Relaxed crystal structures

ZnB4Sb3 (Cmcm), relaxed in r2SCAN+rVV10:
{"group": "Cmcm", "cell": {"a": 2.988, "b": 20.486, "c": 8.578}, "sites": [["Zn", "4c", 0, 0.1681, 0.25], ["B", "8f", 0, 0.2272, 0.0331], ["B", "8f", 0, 0.2528, 0.6542], ["Sb", "4c", 0, 0.0397, 0.25], ["Sb", "8f", 0, 0.1141, 0.571]]}

ZnB4Sb3 (P1), relaxed in r2SCAN+rVV10:
{"group": "P1", "cell": {"a": 5.384, "b": 5.324, "c": 15.696, "alpha": 90.49, "beta": 88.83, "gamma": 73.01}, "sites": [["B", "1a", 0.019, 0.326, 0], ["B", "1a", 0.3272, 0.0188, 0.0001], ["B", "1a", 0.9778, 0.6661, -0.0001], ["B", "1a", 0.6698, 0.9735, -0.0001], ["B", "1a", 0.776, 0.2162, 0.0554], ["B", "1a", 0.2122, 0.7808, 0.0555], ["B", "1a", 0.7844, 0.2109, 0.9444], ["B", "1a", 0.2206, 0.7755, 0.9446], ["B", "1a", 0.096, 0.1077, 0.0897], ["B", "1a", 0.8864, 0.8914, 0.0901], ["B", "1a", 0.1097, 0.0985, 0.9106], ["B", "1a", 0.8998, 0.883, 0.9095], ["Sb", "1a", 0.4919, 0.5065, 0.1367], ["Sb", "1a", 0.5117, 0.4943, 0.8639], ["Sb", "1a", 0.1882, 0.2451, 0.2213], ["Sb", "1a", 0.7739, 0.7807, 0.2243], ["Sb", "1a", 0.2187, 0.2298, 0.7795], ["Sb", "1a", 0.8028, 0.7608, 0.7752], ["Zn", "1a", 0.2702, 0.1473, 0.3982], ["Zn", "1a", 0.4049, 1.1229, 0.6137], ["Zn", "1a", -0.0761, 0.5312, 0.466], ["Sb", "1a", 0.4271, 0.619, 0.4122], ["Sb", "1a", 0.2591, 0.6792, 0.5869], ["Sb", "1a", 0.814, 1.0608, 0.5084]]}

ZnB4Sb3 (P1), relaxed in r2SCAN+rVV10:
{"group": "P1", "cell": {"a": 5.421, "b": 5.316, "c": 15.208, "alpha": 91.09, "beta": 90.02, "gamma": 70.55}, "sites": [["B", "1a", 0.021, 0.329, 0], ["B", "1a", 0.3358, 0.0143, -0.0002], ["B", "1a", 0.99, 0.666, 0.0002], ["B", "1a", 0.675, 0.9811, 0.0002], ["B", "1a", 0.7799, 0.2268, 0.0576], ["B", "1a", 0.2279, 0.7752, 0.0574], ["B", "1a", 0.7824, 0.2209, 0.9426], ["B", "1a", 0.2318, 0.7675, 0.9426], ["B", "1a", 0.1054, 0.1072, 0.0919], ["B", "1a", 0.9017, 0.8987, 0.0909], ["B", "1a", 0.1086, 0.0956, 0.9091], ["B", "1a", 0.9063, 0.8886, 0.909], ["Sb", "1a", 0.5159, 0.5208, 0.1489], ["Sb", "1a", 0.4912, 0.471, 0.8503], ["Sb", "1a", 0.2084, 0.2452, 0.226], ["Sb", "1a", 0.8064, 0.7451, 0.7764], ["Zn", "1a", 0.8119, 0.7716, 0.2167], ["Zn", "1a", 0.1805, 0.2305, 0.7825], ["Sb", "1a", 0.9603, -0.0319, 0.3606], ["Sb", "1a", 0.5892, 0.5, 0.3932], ["Sb", "1a", 0.0231, 0.0117, 0.6394], ["Sb", "1a", 0.5843, 0.491, 0.5994], ["Sb", "1a", 0.3052, 0.2257, 0.4951], ["Zn", "1a", 0.9113, 0.7001, 0.5072]]}

ZnB4Sb3 (P1), relaxed in r2SCAN+rVV10:
{"group": "P1", "cell": {"a": 6.631, "b": 6.668, "c": 10.239, "alpha": 72.95, "beta": 89.74, "gamma": 91}, "sites": [["B", "1a", 0.223, 0.138, 0], ["B", "1a", 0.7846, 0.131, 0.0026], ["B", "1a", 0.2234, 0.8723, -0.0079], ["B", "1a", 0.7848, 0.8647, -0.006], ["B", "1a", 0.0036, 0.1702, 0.0929], ["B", "1a", 0.004, 0.738, 0.082], ["B", "1a", 0.0058, 0.836, 0.901], ["B", "1a", 0.0036, 0.2621, 0.9119], ["B", "1a", 0.134, 0.9263, 0.142], ["B", "1a", 0.8676, 0.9237, 0.1434], ["B", "1a", 0.1402, 0.0815, 0.8496], ["B", "1a", 0.8699, 0.0755, 0.8512], ["Sb", "1a", 0.5062, 0.2857, 0.0628], ["Sb", "1a", 0.5022, 0.7211, 0.9305], ["Sb", "1a", 0.0218, 0.4003, 0.2182], ["Sb", "1a", -0.0248, 0.6021, 0.7796], ["Sb", "1a", 0.2975, 0.8953, 0.3423], ["Sb", "1a", 0.6996, 0.773, 0.3432], ["Sb", "1a", 0.2917, 0.1889, 0.6359], ["Sb", "1a", 0.7152, 0.1504, 0.643], ["Sb", "1a", 0.3237, 0.6183, 0.6185], ["Zn", "1a", 0.3714, 0.2956, 0.3264], ["Zn", "1a", 0.7173, 0.3712, 0.3779], ["Zn", "1a", 0.706, 0.7871, 0.5999]]}

ZnB4Sb3 (P1), relaxed in r2SCAN+rVV10:
{"group": "P1", "cell": {"a": 5.425, "b": 5.382, "c": 46.525, "alpha": 91.45, "beta": 86.89, "gamma": 72.68}, "sites": [["B", "1a", 0.016, 0.322, 0.0022], ["B", "1a", 0.3192, 0.0184, 0.0022], ["B", "1a", -0.0296, -0.3356, -0.0019], ["B", "1a", -0.3327, -0.0321, -0.0019], ["B", "1a", -0.2332, 0.2097, 0.0186], ["B", "1a", 0.1909, -0.2162, 0.0185], ["B", "1a", 0.2199, -0.2235, -0.0184], ["B", "1a", -0.2046, 0.2027, -0.0183], ["B", "1a", 0.0663, 0.101, 0.0356], ["B", "1a", -0.08, -0.1147, -0.0353], ["B", "1a", -0.1335, -0.1074, 0.0281], ["B", "1a", 0.1199, 0.0938, -0.0278], ["B", "1a", 0.1868, 0.6043, 0.1106], ["B", "1a", 0.495, 0.2968, 0.1107], ["B", "1a", 0.145, -0.0541, 0.1087], ["B", "1a", -0.1594, 0.2495, 0.1088], ["B", "1a", -0.0629, 0.4952, 0.1285], ["B", "1a", 0.3708, 0.0642, 0.1286], ["B", "1a", 0.3938, 0.054, 0.0913], ["B", "1a", -0.0348, 0.4825, 0.0912], ["B", "1a", 0.2503, 0.3927, 0.1407], ["B", "1a", 0.0911, 0.1629, 0.0748], ["B", "1a", 0.0431, 0.1755, 0.1396], ["B", "1a", 0.2905, 0.3708, 0.0812], ["B", "1a", -0.2001, -0.6176, -0.1104], ["B", "1a", -0.5082, -0.3104, -0.1105], ["B", "1a", -0.1586, 0.041, -0.1083], ["B", "1a", 0.1458, -0.2624, -0.1084], ["B", "1a", 0.0493, -0.507, -0.1282], ["B", "1a", -0.3838, -0.0782, -0.1283], ["B", "1a", -0.4071, -0.0678, -0.091], ["B", "1a", 0.0212, -0.4957, -0.091], ["B", "1a", -0.2635, -0.4071, -0.1406], ["B", "1a", -0.1049, -0.1764, -0.0745], ["B", "1a", -0.0563, -0.1867, -0.1392], ["B", "1a", -0.3037, -0.3844, -0.0809], ["Sb", "1a", 0.4476, 0.4887, 0.0423], ["Sb", "1a", 0.7077, 0.7731, 0.0669], ["Sb", "1a", 0.6377, 0.7891, 0.1556], ["Sb", "1a", 0.3179, 0.5434, 0.1849], ["Sb", "1a", -0.0826, 0.0652, 0.1847], ["Sb", "1a", -0.4615, -0.5029, -0.0421], ["Sb", "1a", -0.7217, -0.7872, -0.0667], ["Sb", "1a", -0.6486, -0.8, -0.1551], ["Sb", "1a", -0.3281, -0.5638, -0.1856], ["Sb", "1a", 0.0681, -0.0682, -0.1841], ["Zn", "1a", 0.1414, 0.3009, 0.2291], ["Sb", "1a", -0.6096, 0.8672, 0.2531], ["Sb", "1a", -0.07, 0.6987, 0.2672], ["Zn", "1a", 0.1915, 0.2509, 0.2923], ["Sb", "1a", -0.0848, 0.0137, 0.3277], ["Sb", "1a", -0.5508, 0.4446, 0.3321], ["Zn", "1a", -0.3542, 0.7669, 0.3616], ["Sb", "1a", 0.1884, 0.21, 0.3736], ["Sb", "1a", -0.0754, -0.3224, 0.4074], ["Zn", "1a", -0.5347, 0.0765, 0.4207], ["Sb", "1a", -0.3066, 0.4057, 0.449], ["Sb", "1a", 0.1353, -0.032, 0.4614], ["Zn", "1a", -0.1131, -0.3449, 0.4907], ["Sb", "1a", -0.6535, 0.2562, 0.502], ["Sb", "1a", -0.4662, 0.8072, 0.5365], ["Zn", "1a", -0.0086, 0.4111, 0.5463], ["Sb", "1a", -0.2653, 0.1239, 0.5762], ["Sb", "1a", -0.7256, 0.5702, 0.5869], ["Zn", "1a", -0.512, 0.8958, 0.6172], ["Sb", "1a", 0.0102, 0.2771, 0.6318], ["Sb", "1a", -0.1608, -0.1968, 0.6569], ["Zn", "1a", -0.6441, 0.1229, 0.6738], ["Sb", "1a", -0.4226, 0.412, 0.7106], ["Sb", "1a", 0.061, 0.0083, 0.7165], ["Zn", "1a", -0.307, -0.1958, 0.7377], ["Sb", "1a", -0.676, 0.2248, 0.7576]]}

ZnB4Sb3 (P1), relaxed in r2SCAN+rVV10:
{"group": "P1", "cell": {"a": 5.489, "b": 6.474, "c": 38.292, "alpha": 86.53, "beta": 91.34, "gamma": 90.08}, "sites": [["B", "1a", 0.119, 0.134, 0.0332], ["B", "1a", 0.1192, -0.1676, 0.0334], ["B", "1a", -0.1413, -0.142, -0.039], ["B", "1a", -0.1415, 0.1594, -0.039], ["B", "1a", 0.1294, 0.2106, -0.0125], ["B", "1a", 0.1295, -0.2119, -0.0124], ["B", "1a", -0.1515, -0.219, 0.0067], ["B", "1a", -0.1518, 0.2037, 0.0067], ["B", "1a", 0.3235, -0.0052, 0.0006], ["B", "1a", -0.3456, -0.003, -0.0064], ["B", "1a", 0.1319, 0.0091, -0.0398], ["B", "1a", -0.1542, -0.0176, 0.034], ["B", "1a", 0.4457, 0.5763, 0.1369], ["B", "1a", 0.4465, 0.3088, 0.1357], ["B", "1a", 0.1865, 0.3151, 0.0671], ["B", "1a", 0.1868, 0.6266, 0.0675], ["B", "1a", 0.4566, 0.6765, 0.0936], ["B", "1a", 0.4561, 0.2455, 0.0926], ["B", "1a", 0.1741, 0.2351, 0.1127], ["B", "1a", 0.1735, 0.6695, 0.1135], ["B", "1a", 0.6489, 0.456, 0.1055], ["B", "1a", -0.0188, 0.4575, 0.1001], ["B", "1a", 0.4586, 0.472, 0.0664], ["B", "1a", 0.1641, 0.4406, 0.1401], ["B", "1a", -0.4656, -0.5885, -0.142], ["B", "1a", -0.4649, -0.3206, -0.1422], ["B", "1a", -0.2088, -0.3233, -0.0729], ["B", "1a", -0.2089, -0.6349, -0.0729], ["B", "1a", -0.4782, -0.6854, -0.0988], ["B", "1a", -0.4779, -0.254, -0.0989], ["B", "1a", -0.1949, -0.2453, -0.1186], ["B", "1a", -0.1951, -0.681, -0.1185], ["B", "1a", -0.6698, -0.4653, -0.1114], ["B", "1a", -0.0024, -0.4675, -0.1057], ["B", "1a", -0.4806, -0.4791, -0.0722], ["B", "1a", -0.1848, -0.4535, -0.1455], ["Sb", "1a", 0.6738, 0.4878, 0.0201], ["Sb", "1a", -0.6967, -0.4956, -0.0259], ["Sb", "1a", 1.0059, 0.9468, 0.1354], ["Sb", "1a", 0.6539, 0.9644, 0.0832], ["Sb", "1a", 0.5683, 0.6864, 0.1905], ["Sb", "1a", 0.5761, 0.1358, 0.1869], ["Sb", "1a", 0.9963, 0.4121, 0.1946], ["Sb", "1a", -1.0309, -0.9549, -0.1411], ["Sb", "1a", -0.6765, -0.9734, -0.0892], ["Sb", "1a", -0.5981, -0.7152, -0.1933], ["Sb", "1a", -0.5869, -0.1581, -0.1949], ["Sb", "1a", -1.0056, -0.4327, -0.1992], ["Zn", "1a", 0.2895, 0.5641, 0.2477], ["Sb", "1a", 0.0717, 0.9078, 0.2641], ["Sb", "1a", 0.4697, 0.1919, 0.2674], ["Sb", "1a", 0.6317, 0.1767, 0.3382], ["Sb", "1a", 0.9765, 0.8545, 0.3359], ["Zn", "1a", 0.3077, 1.0001, 0.3791], ["Zn", "1a", 0.8065, 0.5089, 0.3651], ["Sb", "1a", 0.1404, 0.3287, 0.407], ["Sb", "1a", 0.4843, 0.6536, 0.4072], ["Sb", "1a", 0.6526, 0.6297, 0.4765], ["Sb", "1a", 0.9946, 0.3039, 0.4764], ["Zn", "1a", 0.3304, 0.451, 0.5181], ["Zn", "1a", 0.8302, 0.9561, 0.505], ["Sb", "1a", 0.1645, 0.7774, 0.5469], ["Sb", "1a", 0.5069, 0.1042, 0.5465], ["Sb", "1a", 0.6809, 0.0902, 0.6156], ["Sb", "1a", 1.0209, 0.7637, 0.6164], ["Zn", "1a", 0.3677, 0.9037, 0.6573], ["Zn", "1a", 0.836, 0.4258, 0.6449], ["Sb", "1a", 0.1779, 0.2312, 0.6827], ["Sb", "1a", 0.5275, 0.5578, 0.6919], ["Zn", "1a", 0.6883, 0.3802, 0.7534], ["Sb", "1a", 0.9828, 0.0813, 0.7453], ["Zn", "1a", 0.6586, 0.7926, 0.7452]]}

ZnB4Sb3 (P1), relaxed in r2SCAN+rVV10:
{"group": "P1", "cell": {"a": 5.404, "b": 5.391, "c": 44.393, "alpha": 89.18, "beta": 84.55, "gamma": 72.15}, "sites": [["B", "1a", 0.019, 0.322, 0.0022], ["B", "1a", 0.3232, 0.0177, 0.0022], ["B", "1a", -0.0244, -0.3342, -0.0022], ["B", "1a", -0.3284, -0.0301, -0.0022], ["B", "1a", -0.2356, 0.2063, 0.0194], ["B", "1a", 0.1911, -0.2208, 0.0194], ["B", "1a", 0.2304, -0.2189, -0.0194], ["B", "1a", -0.1966, 0.2087, -0.0193], ["B", "1a", 0.0603, 0.0927, 0.0373], ["B", "1a", -0.0658, -0.1048, -0.0373], ["B", "1a", -0.1373, -0.1132, 0.0293], ["B", "1a", 0.132, 0.1009, -0.0293], ["B", "1a", 0.1592, 0.5762, 0.1164], ["B", "1a", 0.4683, 0.2666, 0.1164], ["B", "1a", 0.1177, -0.0815, 0.1142], ["B", "1a", -0.1869, 0.2236, 0.1142], ["B", "1a", -0.0955, 0.4647, 0.135], ["B", "1a", 0.3382, 0.0287, 0.135], ["B", "1a", 0.3724, 0.0299, 0.0959], ["B", "1a", -0.0577, 0.461, 0.096], ["B", "1a", 0.2164, 0.353, 0.1479], ["B", "1a", 0.0733, 0.1449, 0.0786], ["B", "1a", 0.0062, 0.143, 0.1464], ["B", "1a", 0.2716, 0.3498, 0.0854], ["B", "1a", -0.1639, -0.5884, -0.1163], ["B", "1a", -0.4728, -0.2805, -0.1164], ["B", "1a", -0.1238, 0.0692, -0.1141], ["B", "1a", 0.1814, -0.2349, -0.1142], ["B", "1a", 0.0914, -0.4746, -0.135], ["B", "1a", -0.3442, -0.0438, -0.135], ["B", "1a", -0.3778, -0.0432, -0.0959], ["B", "1a", 0.0527, -0.4724, -0.0959], ["B", "1a", -0.2195, -0.3694, -0.148], ["B", "1a", -0.079, -0.157, -0.0786], ["B", "1a", -0.012, -0.1515, -0.1465], ["B", "1a", -0.2763, -0.3625, -0.0853], ["Sb", "1a", 0.4393, 0.4783, 0.0446], ["Sb", "1a", 0.6932, 0.7565, 0.07], ["Sb", "1a", 0.5924, 0.7458, 0.1636], ["Sb", "1a", 0.2985, 0.4684, 0.1951], ["Sb", "1a", -0.161, 0.0357, 0.1929], ["Sb", "1a", -0.4449, -0.4915, -0.0447], ["Sb", "1a", -0.6989, -0.7696, -0.0701], ["Sb", "1a", -0.5997, -0.7599, -0.1634], ["Sb", "1a", -0.2735, -0.5145, -0.1951], ["Sb", "1a", 0.1266, -0.0211, -0.1936], ["Zn", "1a", 0.3338, -0.0373, 0.2547], ["Zn", "1a", 0.6929, 0.544, 0.2657], ["Zn", "1a", 0.1958, 0.5272, 0.2623], ["Zn", "1a", 0.8412, -0.0348, 0.2542], ["Zn", "1a", 0.4885, 0.1976, 0.2967], ["Zn", "1a", 0.8488, 0.7369, 0.314], ["Zn", "1a", 0.9905, 0.2091, 0.2999], ["Zn", "1a", 0.3345, 0.775, 0.3123], ["Zn", "1a", 0.0043, -0.0292, 0.3563], ["Sb", "1a", 0.5725, 0.4062, 0.3495], ["Sb", "1a", 0.2289, 0.2062, 0.3953], ["Sb", "1a", 0.7833, 0.6976, 0.3966], ["Sb", "1a", 0.9793, -0.0721, 0.4462], ["Sb", "1a", 0.4462, 0.4605, 0.4458], ["Sb", "1a", 0.1867, 0.2083, 0.4953], ["Sb", "1a", 0.669, 0.7176, 0.495], ["Sb", "1a", 0.9005, 0.9364, 0.5431], ["Sb", "1a", 0.3585, 0.4779, 0.543], ["Sb", "1a", 0.0839, 0.2297, 0.5952], ["Sb", "1a", 0.6013, 0.7089, 0.5951], ["Sb", "1a", 0.779, 0.988, 0.6405], ["Sb", "1a", 0.3188, 0.4505, 0.6408], ["Sb", "1a", -0.0044, 0.2446, 0.6971], ["Sb", "1a", 0.5137, 0.7313, 0.6972], ["Sb", "1a", 0.6984, 1.0083, 0.741], ["Sb", "1a", 0.2333, 0.4731, 0.7404]]}

B2Sb (C2/m), no spin, relaxed in r2SCAN+rVV10:
{"group": "C2/m", "cell": {"a": 5.33, "b": 20.41, "c": 5.408, "beta": 107.38}, "sites": [["B", "4i", 0.0234, 0, 0.1722], ["B", "4i", 0.33, 0, 0.4808], ["B", "8j", 0.1101, 0.0694, 0.3968], ["B", "8j", 0.2162, 0.0427, 0.7185], ["Sb", "4g", 0, 0.3955, 0], ["Sb", "8j", 0.2468, 0.1713, 0.3012]]}

ZnB4Sb3 (P1), relaxed in r2SCAN+rVV10:
{"group": "P1", "cell": {"a": 5.379, "b": 5.311, "c": 46.414, "alpha": 92.83, "beta": 91.41, "gamma": 72.71}, "sites": [["B", "1a", 0.02, 0.33, 0], ["B", "1a", 0.3283, 0.0237, 0], ["B", "1a", 0.9804, 0.67, 0], ["B", "1a", 0.6721, 0.9763, 0], ["B", "1a", 0.7831, 0.2244, 0.0188], ["B", "1a", 0.2209, 0.7908, 0.0188], ["B", "1a", 0.7796, 0.2091, 0.9812], ["B", "1a", 0.2172, 0.7758, 0.9812], ["B", "1a", 0.1066, 0.1222, 0.0306], ["B", "1a", 0.8996, 0.9025, 0.0306], ["B", "1a", 0.1012, 0.0979, 0.9694], ["B", "1a", 0.8934, 0.8774, 0.9694], ["B", "1a", 0.9994, 0.741, 0.7794], ["B", "1a", 0.3076, 0.4347, 0.7794], ["B", "1a", 0.9598, 0.081, 0.7794], ["B", "1a", 0.6515, 0.3873, 0.7794], ["B", "1a", 0.7626, 0.6351, 0.7982], ["B", "1a", 0.2001, 0.2019, 0.7982], ["B", "1a", 0.759, 0.62, 0.7606], ["B", "1a", 0.1966, 0.1868, 0.7606], ["B", "1a", 0.0863, 0.5335, 0.8099], ["B", "1a", 0.8786, 0.3131, 0.8099], ["B", "1a", 0.0805, 0.5089, 0.7488], ["B", "1a", 0.8729, 0.2884, 0.7488], ["B", "1a", 0.9775, 0.1531, 0.5587], ["B", "1a", 0.2859, 0.8468, 0.5587], ["B", "1a", 0.9379, 0.4931, 0.5587], ["B", "1a", 0.6296, 0.7994, 0.5587], ["B", "1a", 0.7407, 0.0473, 0.5775], ["B", "1a", 0.1782, 0.614, 0.5775], ["B", "1a", 0.737, 0.0322, 0.54], ["B", "1a", 0.1749, 0.5987, 0.54], ["B", "1a", 0.0644, -0.0544, 0.5893], ["B", "1a", 0.8567, 0.7252, 0.5893], ["B", "1a", 0.0584, -0.0795, 0.5282], ["B", "1a", 0.8513, 0.7009, 0.5282], ["Sb", "1a", 0.5042, 0.5183, 0.0461], ["Sb", "1a", 0.4958, 0.4814, 0.9539], ["Sb", "1a", 0.2074, 0.2738, 0.0757], ["Sb", "1a", 0.808, 0.7854, 0.0756], ["Sb", "1a", 0.1927, 0.2142, 0.9244], ["Sb", "1a", 0.7933, 0.7249, 0.9244], ["Sb", "1a", 0.4839, 0.9295, 0.8254], ["Sb", "1a", 0.4752, 0.8924, 0.7333], ["Sb", "1a", 0.1864, 0.6862, 0.855], ["Sb", "1a", 0.787, 0.1966, 0.855], ["Sb", "1a", 0.1721, 0.6253, 0.7038], ["Sb", "1a", 0.7727, 0.1358, 0.7038], ["Sb", "1a", 0.4621, 0.3417, 0.6048], ["Sb", "1a", 0.4535, 0.3046, 0.5126], ["Sb", "1a", 0.1646, 0.0982, 0.6343], ["Sb", "1a", 0.7652, 0.6088, 0.6343], ["Sb", "1a", 0.15, 0.0369, 0.483], ["Sb", "1a", 0.7507, 0.5492, 0.483], ["Sb", "1a", 0.7712, 0.2931, 0.1388], ["Sb", "1a", 0.2222, 0.8215, 0.1408], ["Sb", "1a", -0.0279, 0.5901, 0.1824], ["Sb", "1a", 0.5059, 1.0736, 0.1813], ["Zn", "1a", 0.2687, 0.0438, 0.236], ["Zn", "1a", 0.634, 0.6152, 0.2437], ["Zn", "1a", 0.7777, 0.0803, 0.2336], ["Zn", "1a", 0.1361, 0.6126, 0.2409], ["Zn", "1a", 0.4679, 0.2974, 0.2774], ["Zn", "1a", 0.8278, 0.8559, 0.2865], ["Zn", "1a", 0.9613, 0.3008, 0.2788], ["Zn", "1a", 0.3406, 0.8429, 0.2909], ["Zn", "1a", 0.5756, 0.0727, 0.3324], ["Sb", "1a", 0.1571, 0.5297, 0.3246], ["Sb", "1a", 0.8482, 0.3033, 0.3758], ["Sb", "1a", 0.3985, 0.8177, 0.3774], ["Sb", "1a", 0.609, 0.1033, 0.4214], ["Sb", "1a", 0.1343, 0.5602, 0.4162]]}

ZnB4Sb3 (P1), relaxed in r2SCAN+rVV10:
{"group": "P1", "cell": {"a": 8.648, "b": 6.377, "c": 15.725, "alpha": 93.27, "beta": 90.52, "gamma": 89.69}, "sites": [["B", "1a", 0.175, 0.153, 0], ["B", "1a", 0.8246, 0.1532, -0.0005], ["B", "1a", 0.1751, 0.8447, 0.0025], ["B", "1a", 0.8246, 0.8452, 0.0021], ["B", "1a", 0.0001, 0.2281, 0.0544], ["B", "1a", 0.0001, 0.7933, 0.0582], ["B", "1a", -0.0016, 0.2058, 0.9433], ["B", "1a", -0.0004, 0.7699, 0.9471], ["B", "1a", 0.106, 0.0164, 0.0909], ["B", "1a", 0.8943, 0.0185, 0.0903], ["B", "1a", 0.104, -0.0183, 0.9112], ["B", "1a", 0.8921, -0.0191, 0.9112], ["B", "1a", 0.6749, 0.6523, 0.003], ["B", "1a", 0.3245, 0.6526, 0.0029], ["B", "1a", 0.6749, 0.3445, 0.0004], ["B", "1a", 0.3247, 0.3447, 0.0003], ["B", "1a", 0.501, 0.7202, 0.0592], ["B", "1a", 0.5011, 0.2845, 0.0552], ["B", "1a", 0.4981, 0.7116, 0.9485], ["B", "1a", 0.4993, 0.2767, 0.9444], ["B", "1a", 0.6083, 0.5044, 0.0921], ["B", "1a", 0.3963, 0.5064, 0.0914], ["B", "1a", 0.6044, 0.4918, 0.9124], ["B", "1a", 0.3914, 0.4909, 0.9113], ["Sb", "1a", -0.0044, 0.5207, 0.1371], ["Sb", "1a", 0.5049, 0.0147, 0.1374], ["Sb", "1a", -0.0006, 0.4776, 0.8636], ["Sb", "1a", 0.4999, -0.019, 0.8662], ["Sb", "1a", 0.2271, 0.0395, 0.2236], ["Sb", "1a", 0.786, 1.0514, 0.2236], ["Sb", "1a", 0.7219, 0.5035, 0.2264], ["Sb", "1a", 0.2765, 0.5092, 0.221], ["Sb", "1a", 0.2229, -0.0429, 0.7781], ["Sb", "1a", 0.7763, 0.9465, 0.7785], ["Sb", "1a", 0.7145, 0.4921, 0.7803], ["Sb", "1a", 0.2775, 0.4742, 0.7769], ["Zn", "1a", 0.2225, 0.0516, 0.4109], ["Zn", "1a", 0.3441, 0.6484, 0.3812], ["Sb", "1a", 0.9581, 0.2684, 0.4182], ["Sb", "1a", 0.5743, 0.9224, 0.4053], ["Sb", "1a", 0.1141, 0.7065, 0.4932], ["Sb", "1a", 0.477, 0.3353, 0.4615], ["Zn", "1a", 0.8537, -0.0802, 0.4965], ["Zn", "1a", 0.6972, 0.4861, 0.5716], ["Zn", "1a", 0.2169, 0.3425, 0.5511], ["Zn", "1a", 0.278, -0.0335, 0.599], ["Sb", "1a", 0.9374, 0.2451, 0.6018], ["Sb", "1a", 0.5879, 0.8706, 0.5866]]}

Zn2B6Sb5 (C2/m), no spin, relaxed in r2SCAN+rVV10:
{"group": "C2/m", "cell": {"a": 5.318, "b": 34.57, "c": 5.383, "beta": 106.75}, "sites": [["Zn", "4g", 0, 0.2389, 0], ["Zn", "4h", 0, 0.2606, 0.5], ["B", "4i", 0.0246, 0, 0.172], ["B", "4i", 0.3299, 0, 0.4796], ["B", "8j", 0.1106, 0.041, 0.3962], ["B", "8j", 0.2152, 0.0252, 0.7179], ["Sb", "4g", 0, 0.4386, 0], ["Sb", "8j", 0.2455, 0.3083, 0.2458], ["Sb", "8j", 0.2461, 0.1014, 0.3015]]}

Zn5B12Sb11 (P1), no spin, relaxed in r2SCAN+rVV10:
{"group": "P1", "cell": {"a": 5.477, "b": 5.405, "c": 18.135, "alpha": 87.2, "beta": 92.9, "gamma": 72.27}, "sites": [["B", "1a", 0.02, 0.33, 0], ["B", "1a", 0.3296, 0.0223, 0], ["B", "1a", 0.9846, 0.6708, 0], ["B", "1a", 0.6751, 0.9785, 0], ["B", "1a", 0.7957, 0.2044, 0.0482], ["B", "1a", 0.2318, 0.7734, 0.0483], ["B", "1a", 0.7727, 0.2273, 0.9518], ["B", "1a", 0.2089, 0.7964, 0.9518], ["B", "1a", 0.1228, 0.0908, 0.0783], ["B", "1a", 0.9191, 0.8729, 0.0782], ["B", "1a", 0.0855, 0.1275, 0.9219], ["B", "1a", 0.8821, 0.9104, 0.9219], ["Sb", "1a", 0.5305, 0.4725, 0.1175], ["Sb", "1a", 0.4744, 0.5285, 0.8827], ["Sb", "1a", 0.248, 0.2032, 0.1926], ["Sb", "1a", 0.8479, 0.7071, 0.1926], ["Sb", "1a", 0.1549, 0.2955, 0.8076], ["Sb", "1a", 0.7596, 0.7954, 0.8074], ["Sb", "1a", 0.8444, 0.1789, 0.3557], ["Sb", "1a", 0.3427, 0.6529, 0.3535], ["Zn", "1a", 0.5877, 0.9209, 0.4319], ["Zn", "1a", 0.1301, 0.3814, 0.4502], ["Zn", "1a", 0.1454, 0.8986, 0.4762], ["Zn", "1a", 0.6065, 0.3695, 0.4843], ["Zn", "1a", 0.4237, 0.0674, 0.5607], ["Sb", "1a", 0.8852, 0.6511, 0.5637], ["Sb", "1a", 0.6343, 0.3345, 0.6465], ["Sb", "1a", 0.2284, 0.8224, 0.6593]]}
